Relaxed surfaces of Cs2PtAs2 (Cmcm)

Miller indices refer to the conventional cell with roughly a = 7.0 Å, b = 15.1 Å, c = 6.5 Å. A slab's termination, or an adsorbate's site, needn't be the most stable one. Unless it was free, the lattice is the bulk crystal's, which may come from another functional.

A (001) slab (16 As, 16 Cs and 8 Pt atoms), relaxed in r2SCAN with the first 18 atoms held:
40
Lattice="8.2816 0 0 2.1946 12.8293 0 0 0 29.5207" pbc="T T F"
As 0.803 1.713 13.118
Cs 5.615 2.664 13.118
Cs 2.443 5.088 13.118
As 7.073 5.953 13.118
As 6.041 8.128 13.118
Cs 2.571 9.079 13.118
Cs 7.681 11.503 13.118
As 4.03 12.368 13.118
Pt 0 0 14.76
Pt 5.238 6.415 14.76
As 6.447 0.462 16.403
Cs 2.795 1.326 16.403
Cs 7.905 3.751 16.403
As 4.435 4.701 16.403
As 3.403 6.876 16.403
Cs 8.034 7.741 16.403
Cs 4.861 10.165 16.403
As 9.673 11.116 16.403
Pt 8.208 11.783 8.929
Cs 2.848 1.255 9.546
Cs 8.15 7.839 9.641
As 4.374 4.646 9.948
As 3.323 6.73 9.935
Cs 4.98 10.027 9.917
Cs 8.036 3.948 10.032
As 6.387 0.898 10.136
As 9.929 10.835 10.158
Pt 0.012 0.038 11.385
Pt 5.277 6.414 11.434
Pt 8.242 0.001 18.087
Pt 5.226 6.377 18.136
As 7.133 5.517 19.385
As 5.786 8.409 19.363
Cs 5.484 2.467 19.489
As 0.864 1.769 19.573
Cs 2.452 9.217 19.604
As 4.11 12.514 19.585
Cs 7.564 11.405 19.88
Cs 2.39 5.16 19.974
Pt 7.506 7.461 20.592

A (001) slab (8 As, 8 Cs and 4 Pt atoms), relaxed in r2SCAN with the first 10 atoms held:
20
Lattice="7.1001 0 0 3.55 7.4822 0 0 0 27.8781" pbc="T T F"
Cs 3.55 1.267 11.475
Cs 7.1 3.094 11.475
As 4.754 6.022 11.475
As 9.446 6.022 11.475
Pt 0 0 13.118
As 1.204 1.46 14.76
As 5.896 1.46 14.76
Cs 3.55 4.388 14.76
Cs 7.1 6.215 14.76
Pt 0 0 16.403
Cs 3.55 4.329 8.114
As 1.173 1.567 8.293
As 5.927 1.567 8.293
Cs 7.1 6.319 8.357
Pt 3.55 7.456 9.796
As 5.145 6.152 17.704
As 9.055 6.152 17.704
Cs 3.55 1.587 17.842
Cs 7.1 3.206 18.494
Pt 3.55 5.085 18.988

A (001) slab (24 As, 24 Cs and 12 Pt atoms), relaxed in r2SCAN with the first 22 atoms held:
60
Lattice="8.2816 0 0 2.1946 12.8293 0 0 0 36.0911" pbc="T T F"
Pt 0 0 14.76
Pt 5.238 6.415 14.76
As 6.447 0.462 16.403
Cs 2.795 1.326 16.403
Cs 7.905 3.751 16.403
As 4.435 4.701 16.403
As 3.403 6.876 16.403
Cs 8.034 7.741 16.403
Cs 4.861 10.165 16.403
As 9.673 11.116 16.403
Pt 0 0 18.046
Pt 5.238 6.415 18.046
As 0.803 1.713 19.688
Cs 5.615 2.664 19.688
Cs 2.443 5.088 19.688
As 7.073 5.953 19.688
As 6.041 8.128 19.688
Cs 2.571 9.079 19.688
Cs 7.681 11.503 19.688
As 4.03 12.368 19.688
Pt 0 0 21.331
Pt 5.238 6.415 21.331
Pt 8.075 11.752 9.074
Cs 2.73 1.215 9.524
Cs 8.118 7.823 9.702
Cs 4.879 9.947 9.921
As 4.323 4.564 10.046
As 3.252 6.639 10.045
Cs 8.011 3.936 10.096
As 6.232 0.937 10.171
As 9.857 10.83 10.233
Pt 8.162 0.096 11.375
Pt 5.256 6.351 11.484
As 3.936 12.357 13.03
As 0.78 1.712 13.097
As 7.113 5.974 13.132
As 6.026 8.127 13.1
Cs 7.6 11.523 13.124
Cs 5.516 2.687 13.287
Cs 2.421 5.035 13.264
Cs 2.476 8.965 13.275
Cs 2.817 1.379 22.827
Cs 8.004 3.728 22.804
Cs 4.957 10.279 22.816
As 6.407 0.441 22.959
As 4.458 4.703 22.995
Cs 8.114 7.721 22.967
As 9.688 11.117 22.992
As 3.497 6.887 23.061
Pt 8.264 0.064 24.607
Pt 5.357 6.319 24.716
As 7.288 5.477 25.92
As 5.857 8.414 25.858
As 0.915 1.851 26.045
Cs 5.509 2.478 25.995
As 4.181 12.605 26.046
Cs 2.554 9.297 26.17
Cs 7.597 11.421 26.39
Cs 2.508 5.2 26.567
Pt 7.64 7.492 27.018

A (001) slab (12 As, 12 Cs and 6 Pt atoms), relaxed in r2SCAN with the first 15 atoms held:
30
Lattice="7.1001 0 0 3.55 7.4822 0 0 0 34.4485" pbc="T T F"
Pt 0 0 13.118
As 1.204 1.46 14.76
As 5.896 1.46 14.76
Cs 3.55 4.388 14.76
Cs 7.1 6.215 14.76
Pt 0 0 16.403
Cs 3.55 1.267 18.046
Cs 7.1 3.094 18.046
As 4.754 6.022 18.046
As 9.446 6.022 18.046
Pt 0 0 19.688
As 1.204 1.46 21.331
As 5.896 1.46 21.331
Cs 3.55 4.388 21.331
Cs 7.1 6.215 21.331
Cs 3.55 4.38 8.122
As 1.172 1.647 8.37
As 5.928 1.647 8.37
Cs 7.1 6.4 8.424
Pt 7.1 0.021 9.832
As 4.76 6.023 11.465
As 9.44 6.023 11.465
Cs 3.55 1.391 11.593
Cs 7.1 3.14 11.586
Pt 7.1 0.047 23.078
As 5.151 6.184 24.328
As 9.049 6.184 24.328
Cs 3.55 1.613 24.418
Cs 7.1 3.242 25.144
Pt 3.55 5.079 25.578
